Relaxed structures: CaZnPH

In CaZnPH, every P atom was replaced by As or Sb. Each began in the structure of CaZnPH, and the atoms and the lattice relaxed within its symmetry.

CaZnPH (R-3m), relaxed in N12 (VASP):
{"group": "R-3m", "cell": {"a": 3.971, "c": 28.059}, "sites": [["Ca", "3a", 0, 0, 0], ["Ca", "3b", 0, 0, 0.5], ["H", "6c", 0, 0, 0.187], ["P", "6c", 0, 0, 0.3965], ["Zn", "6c", 0, 0, 0.2482]]}

CaZnPH (R-3m), relaxed in PBEsol+D3(BJ) (SIESTA):
{"group": "R-3m", "cell": {"a": 3.95, "c": 27.643}, "sites": [["Ca", "3a", 0, 0, 0], ["Ca", "3b", 0, 0, 0.5], ["H", "6c", 0, 0, 0.1846], ["P", "6c", 0, 0, 0.3963], ["Zn", "6c", 0, 0, 0.2462]]}

CaZnAsH (R-3m), relaxed in N12 (VASP):
{"group": "R-3m", "cell": {"a": 4.089, "c": 28.539}, "sites": [["As", "6c", 0, 0, 0.3966], ["Ca", "3a", 0, 0, 0], ["Ca", "3b", 0, 0, 0.5], ["H", "6c", 0, 0, 0.185], ["Zn", "6c", 0, 0, 0.2449]]}

CaZnAsH (R-3m), relaxed in PBEsol+D3(BJ) (SIESTA):
{"group": "R-3m", "cell": {"a": 4.068, "c": 28.03}, "sites": [["As", "6c", 0, 0, 0.396], ["Ca", "3a", 0, 0, 0], ["Ca", "3b", 0, 0, 0.5], ["H", "6c", 0, 0, 0.1833], ["Zn", "6c", 0, 0, 0.2439]]}

CaZnSbH (R-3m), relaxed in N12 (VASP):
{"group": "R-3m", "cell": {"a": 4.325, "c": 30.018}, "sites": [["Ca", "3a", 0, 0, 0], ["Ca", "3b", 0, 0, 0.5], ["H", "6c", 0, 0, 0.1834], ["Sb", "6c", 0, 0, 0.3974], ["Zn", "6c", 0, 0, 0.2398]]}

CaZnSbH (R-3m), relaxed in PBEsol+D3(BJ) (SIESTA):
{"group": "R-3m", "cell": {"a": 4.293, "c": 29.454}, "sites": [["Ca", "3a", 0, 0, 0], ["Ca", "3b", 0, 0, 0.5], ["H", "6c", 0, 0, 0.182], ["Sb", "6c", 0, 0, 0.3966], ["Zn", "6c", 0, 0, 0.2393]]}

CaZnAsH (R-3m), held on the lattice of CaZnPH, relaxed in PBEsol (Quantum ESPRESSO):
{"group": "R-3m", "cell": {"a": 3.975, "c": 28.174}, "sites": [["As", "6c", 0, 0, 0.3964], ["Ca", "3a", 0, 0, 0], ["Ca", "3b", 0, 0, 0.5], ["H", "6c", 0, 0, 0.1837], ["Zn", "6c", 0, 0, 0.2436]]}

CaZnAsH (R-3m), held on the lattice of CaZnPH, relaxed in N12 (VASP):
{"group": "R-3m", "cell": {"a": 3.971, "c": 28.054}, "sites": [["As", "6c", 0, 0, 0.396], ["Ca", "3a", 0, 0, 0], ["Ca", "3b", 0, 0, 0.5], ["H", "6c", 0, 0, 0.1845], ["Zn", "6c", 0, 0, 0.2448]]}

CaZnAsH (R-3m), held on the lattice of CaZnPH, relaxed in r2SCAN (VASP):
{"group": "R-3m", "cell": {"a": 4.008, "c": 28.68}, "sites": [["As", "6c", 0, 0, 0.3969], ["Ca", "3a", 0, 0, 0], ["Ca", "3b", 0, 0, 0.5], ["H", "6c", 0, 0, 0.1852], ["Zn", "6c", 0, 0, 0.2443]]}

CaZnAsH (R-3m), held on the lattice of CaZnPH, relaxed in PBEsol+D3(BJ) (SIESTA):
{"group": "R-3m", "cell": {"a": 3.95, "c": 27.645}, "sites": [["As", "6c", 0, 0, 0.3957], ["Ca", "3a", 0, 0, 0], ["Ca", "3b", 0, 0, 0.5], ["H", "6c", 0, 0, 0.1821], ["Zn", "6c", 0, 0, 0.2429]]}
